Relaxed structures: P63/mmc V2GaC(0001) on Fm-3m TiN(100)

6 cells of V2GaC(0001) on 5 of TiN(100), with [11-20] along [011]; the film is strained by +2.8% and −1.1% in the plane and −0.6% along its normal. The learned potential PET-MAD placed the film on the substrate, for up to three pairs of terminations. DFT then relaxed up to 6 Å on each side of the interface, with the rest of the substrate held and the rest of the film rigid, and the same atoms of each slab alone.

The interface (12 C, 12 Ga, 30 N, 30 Ti and 24 V atoms), relaxed in r2SCAN+rVV10:
108
Lattice="2.9929 0 0 0 14.9645 0 0 0 38.4" pbc="T T F"
N 0.001 0 7.537
N 0.001 2.993 7.537
N 0.001 5.985 7.537
N 0.001 8.978 7.537
N 0.001 11.971 7.537
Ti 1.496 1.494 7.72
Ti 1.496 4.487 7.72
Ti 1.496 7.48 7.72
Ti 1.496 10.473 7.72
Ti 1.496 13.466 7.72
N 1.496 1.495 9.7
Ti 2.991 2.991 9.721
N 1.496 4.488 9.7
Ti 2.991 5.984 9.721
N 1.496 7.48 9.7
Ti 2.991 8.977 9.721
N 1.496 10.473 9.7
Ti 2.991 11.969 9.721
N 1.496 13.466 9.7
Ti 2.991 14.962 9.721
N 2.992 -0.001 11.83
Ti 1.494 1.496 11.801
N 2.992 2.992 11.83
Ti 1.494 4.489 11.801
N 2.992 5.984 11.83
Ti 1.494 7.482 11.801
N 2.992 8.977 11.83
Ti 1.494 10.475 11.801
N 2.992 11.97 11.83
Ti 1.494 13.468 11.801
Ti 2.991 2.985 13.948
N 1.495 4.481 13.9
Ti 2.991 5.978 13.918
N 1.495 7.483 13.895
Ti 2.991 8.987 13.916
N 1.495 10.481 13.902
N 1.495 1.485 13.951
Ti 2.991 11.985 13.952
N 1.495 13.478 13.957
Ti 2.991 14.956 13.994
N 2.992 2.982 16.024
Ti 1.495 4.485 16
N 2.992 5.987 15.966
Ti 1.495 7.486 15.989
N 2.992 8.973 15.966
Ti 1.495 10.465 16.004
N 2.992 11.98 16.026
N 2.992 0.001 16.112
Ti 1.495 1.481 16.053
Ti 1.495 13.491 16.104
Ti 2.992 3.13 18.05
Ti 2.992 5.994 17.957
Ti 2.992 8.969 17.975
Ti 2.992 11.848 18.047
N 1.496 4.563 18.14
N 1.496 10.396 18.141
Ti 2.992 14.941 18.195
N 1.495 7.473 18.327
N 1.495 13.431 18.58
N 1.496 1.548 18.782
V 1.497 4.822 20.166
V 0.001 7.506 20.152
V 1.497 10.137 20.168
V 0.001 2.248 20.338
V 0.002 12.696 20.367
V 1.497 14.961 20.387
C 0.001 5.755 21.21
C 1.497 8.363 21.211
C 1.497 3.24 21.347
C 0.001 10.874 21.317
C 1.498 13.317 21.538
C 0.001 0.771 21.56
V 1.497 6.614 22.292
V 0.001 9.136 22.327
V 0.001 4.12 22.383
V 1.498 11.607 22.473
V 1.497 1.659 22.574
V 0.001 14.108 22.606
Ga 1.497 4.984 24.483
Ga 0.001 7.438 24.458
Ga 1.498 9.891 24.5
Ga 0.001 2.509 24.562
Ga 0.001 12.373 24.567
Ga 1.498 14.927 24.607
V 1.498 1.641 26.605
V 0.001 4.135 26.605
V 1.498 6.629 26.605
V 0.001 9.123 26.605
V 1.498 11.617 26.605
V 0.001 14.111 26.605
C 0.001 0.817 27.697
C 1.498 3.311 27.697
C 0.001 5.805 27.697
C 1.498 8.299 27.697
C 0.001 10.793 27.697
C 1.498 13.287 27.697
V 0.004 2.487 28.785
V 1.5 4.982 28.785
V 0.004 7.476 28.785
V 1.5 9.97 28.785
V 0.004 12.464 28.785
V 1.5 14.958 28.785
Ga 1.504 1.663 30.855
Ga 0.007 4.157 30.855
Ga 1.504 6.652 30.855
Ga 0.007 9.146 30.855
Ga 1.504 11.64 30.855
Ga 0.007 14.134 30.855

The strained slab of P63/mmc V2GaC(0001) alone (12 C, 12 Ga and 24 V atoms), relaxed in r2SCAN+rVV10:
48
Lattice="2.9929 0 0 0 14.9645 0 0 0 24" pbc="T T F"
V 0.003 2.484 6.734
V 1.5 4.978 6.734
V 0.003 7.472 6.734
V 1.5 9.966 6.734
V 0.003 12.461 6.734
V 1.5 14.955 6.734
C 0.003 0.807 7.744
C 1.5 3.301 7.744
C 0.003 5.795 7.744
C 1.5 8.289 7.744
C 0.003 10.783 7.744
C 1.5 13.277 7.744
V 1.5 1.63 8.864
V 0.003 4.124 8.864
V 1.5 6.618 8.864
V 0.003 9.112 8.864
V 1.5 11.606 8.864
V 0.003 14.1 8.864
Ga 0.003 2.443 10.954
Ga 1.5 4.937 10.954
Ga 0.003 7.431 10.954
Ga 1.5 9.925 10.954
Ga 0.003 12.419 10.954
Ga 1.5 14.913 10.954
V 1.5 1.635 13.022
V 0.003 4.129 13.022
V 1.5 6.623 13.022
V 0.003 9.117 13.022
V 1.5 11.611 13.022
V 0.003 14.105 13.022
C 0.004 0.811 14.114
C 1.5 3.305 14.114
C 0.004 5.799 14.114
C 1.5 8.293 14.114
C 0.004 10.787 14.114
C 1.5 13.281 14.114
V 0.006 2.481 15.202
V 1.502 4.975 15.202
V 0.006 7.469 15.202
V 1.502 9.964 15.202
V 0.006 12.458 15.202
V 1.502 14.952 15.202
Ga 1.506 1.657 17.272
Ga 0.01 4.151 17.272
Ga 1.506 6.645 17.272
Ga 0.01 9.139 17.272
Ga 1.506 11.633 17.272
Ga 0.01 14.128 17.272
